Relaxed surfaces of Nb5In2 (C2/m)

Miller indices refer to the conventional cell with roughly a = 10.1 Å, b = 3.6 Å, c = 7.5 Å, beta = 96.3°. A slab's termination, or an adsorbate's site, needn't be the most stable one. Unless it was free, the lattice is the bulk crystal's, which may come from another functional.

A (31-1) slab with N added as an adsorbate (8 In, 1 N and 20 Nb atoms), relaxed in r2SCAN with the first 14 atoms held:
29
Lattice="7.349 0 0 -3.1783 7.625 0 0 0 22.0932" pbc="T T F"
In 5.457 2.096 5.894
In -1.077 5.5 6.079
Nb 4.174 7.549 6.322
Nb 2.563 0.976 6.403
Nb 0.932 3.169 6.386
Nb 1.691 6.506 6.395
Nb 3.515 4.278 6.52
Nb 4.718 0.637 8.424
Nb 0.805 4.962 8.427
Nb 0.015 1.556 8.451
Nb 5.435 3.866 8.536
Nb -1.055 7.163 8.712
In 2.684 2.697 8.767
In 3.559 6.115 8.793
In 0.163 3.291 10.817
In 1.076 6.654 10.843
Nb 4.802 2.208 10.854
Nb 6.928 0.234 11.121
Nb 2.212 1.133 11.128
Nb -1.732 5.567 11.105
Nb 2.944 4.375 11.172
Nb 2.072 2.868 13.207
Nb 0.28 5.057 13.19
Nb 4.394 0.776 13.258
Nb -0.414 1.818 13.288
Nb 3.173 6.15 13.296
In 4.871 3.778 13.555
In -1.639 7.418 13.67
N 1.389 6.527 13.985

A (31-1) slab with N added as an adsorbate (8 In, 1 N and 20 Nb atoms), relaxed in r2SCAN with the first 14 atoms held:
29
Lattice="7.349 0 0 -3.1783 7.625 0 0 0 22.0932" pbc="T T F"
In 5.457 2.096 5.894
In -1.077 5.5 6.079
Nb 4.174 7.549 6.322
Nb 2.563 0.976 6.403
Nb 0.932 3.169 6.386
Nb 1.691 6.506 6.395
Nb 3.515 4.278 6.52
Nb 4.718 0.637 8.424
Nb 0.805 4.962 8.427
Nb 0.015 1.556 8.451
Nb 5.435 3.866 8.536
Nb -1.055 7.163 8.712
In 2.684 2.697 8.767
In 3.559 6.115 8.793
In 0.123 3.224 10.819
Nb 4.742 2.198 10.942
In 1.031 6.703 10.885
Nb -1.708 5.506 10.99
Nb 6.907 0.174 11.108
Nb 2.165 1.165 11.14
Nb 2.901 4.408 11.123
Nb 0.268 4.98 13.083
Nb 2.058 3.024 13.223
Nb 4.029 0.756 13.319
Nb -0.509 1.699 13.341
Nb 2.87 6.304 13.318
In 4.811 3.917 13.462
In -1.702 7.143 13.551
N 5.682 0.397 14.297

A (31-1) slab (8 In and 20 Nb atoms), relaxed in r2SCAN with the first 14 atoms held:
28
Lattice="7.349 0 0 -3.1783 7.625 0 0 0 22.0932" pbc="T T F"
In 5.457 2.096 5.894
In -1.077 5.5 6.079
Nb 4.174 7.549 6.322
Nb 2.563 0.976 6.403
Nb 0.932 3.169 6.386
Nb 1.691 6.506 6.395
Nb 3.515 4.278 6.52
Nb 4.718 0.637 8.424
Nb 0.805 4.962 8.427
Nb 0.015 1.556 8.451
Nb 5.435 3.866 8.536
Nb -1.055 7.163 8.712
In 2.684 2.697 8.767
In 3.559 6.115 8.793
In 0.176 3.264 10.8
In 1.051 6.686 10.827
Nb 4.79 2.219 10.883
Nb 6.897 0.201 11.142
Nb -1.7 5.513 11.06
Nb 2.193 1.119 11.169
Nb 2.929 4.42 11.167
Nb 0.217 5.102 13.067
Nb 4.348 0.782 13.191
Nb 2.04 2.878 13.199
Nb 2.802 6.211 13.209
Nb -0.443 1.832 13.272
In 4.809 3.881 13.517
In -1.726 7.284 13.698
